Relaxed structures: Fd-3m C(110) on P3221 SiO2(01-11)

4 cells of C(110) on 1 of SiO2(01-11), with [1-10] along [2-1-10]; the film is strained by −3.2% and −3.9% in the plane and +0.6% along its normal. The learned potential PET-MAD placed the film on the substrate, for up to three pairs of terminations. DFT then relaxed up to 6 Å on each side of the interface, with the rest of the substrate held and the rest of the film rigid, and the same atoms of each slab alone.

The strained slab of Fd-3m C(110) alone (C88H8), relaxed in r2SCAN+rVV10:
96
Lattice="4.874 0 0 2.437 6.8404 0 0 0 26.88" pbc="T T F"
C 1.964 0.319 6.738
C 4.403 0.321 6.741
C 0.748 1.018 6.738
C 3.184 1.015 6.737
C 1.969 3.743 6.746
C 4.405 3.738 6.741
C 3.191 4.438 6.742
C 5.623 4.437 6.742
C 0.748 1.978 7.852
C 3.189 1.973 7.852
C 1.97 2.777 7.857
C 4.405 2.78 7.854
C 3.187 5.4 7.855
C 5.624 5.398 7.855
C 4.406 6.201 7.852
C 6.842 6.202 7.855
C 1.969 0.24 9.146
C 4.409 0.242 9.147
C 0.752 1.099 9.145
C 3.188 1.097 9.147
C 1.975 3.663 9.148
C 4.409 3.66 9.146
C 3.193 4.519 9.146
C 5.628 4.516 9.147
C 0.751 1.95 10.41
C 3.188 1.95 10.41
C 1.969 2.809 10.41
C 4.407 2.809 10.41
C 3.188 5.37 10.41
C 5.625 5.37 10.41
C 4.407 6.23 10.41
C 6.844 6.23 10.41
C 1.97 0.24 11.675
C 4.407 0.24 11.675
C 0.751 1.099 11.675
C 3.188 1.099 11.675
C 1.97 3.66 11.675
C 4.407 3.66 11.675
C 3.188 4.52 11.675
C 5.625 4.52 11.675
C 0.751 1.95 12.94
C 3.188 1.95 12.94
C 1.969 2.809 12.941
C 4.407 2.809 12.941
C 3.188 5.37 12.94
C 5.625 5.37 12.94
C 4.407 6.23 12.941
C 6.844 6.23 12.941
C 1.97 0.24 14.205
C 4.407 0.24 14.205
C 0.751 1.099 14.206
C 3.188 1.099 14.206
C 1.97 3.66 14.205
C 4.407 3.66 14.205
C 3.188 4.52 14.206
C 5.625 4.52 14.206
C 0.751 1.95 15.471
C 3.188 1.95 15.471
C 1.969 2.809 15.471
C 4.407 2.809 15.471
C 3.188 5.37 15.471
C 5.625 5.37 15.471
C 4.407 6.23 15.471
C 6.844 6.23 15.471
C 1.97 0.24 16.732
C 4.407 0.24 16.732
C 0.751 1.099 16.733
C 3.188 1.099 16.733
C 1.97 3.66 16.732
C 4.407 3.66 16.732
C 3.188 4.52 16.733
C 5.625 4.52 16.733
C 0.752 1.951 17.995
C 3.189 1.951 17.995
C 1.97 2.809 17.995
C 4.407 2.809 17.995
C 3.189 5.371 17.995
C 5.626 5.371 17.995
C 4.407 6.229 17.995
C 6.844 6.229 17.995
C 1.971 0.249 19.242
C 4.408 0.249 19.242
C 0.752 1.091 19.242
C 3.189 1.091 19.242
C 1.97 3.669 19.242
C 4.408 3.669 19.242
C 3.189 4.511 19.242
C 5.626 4.511 19.242
H 0.754 1.702 20.141
H 3.191 1.702 20.141
H 1.972 3.059 20.142
H 4.409 3.059 20.142
H 3.191 5.122 20.141
H 5.628 5.122 20.141
H 4.409 6.479 20.142
H 6.846 6.479 20.142
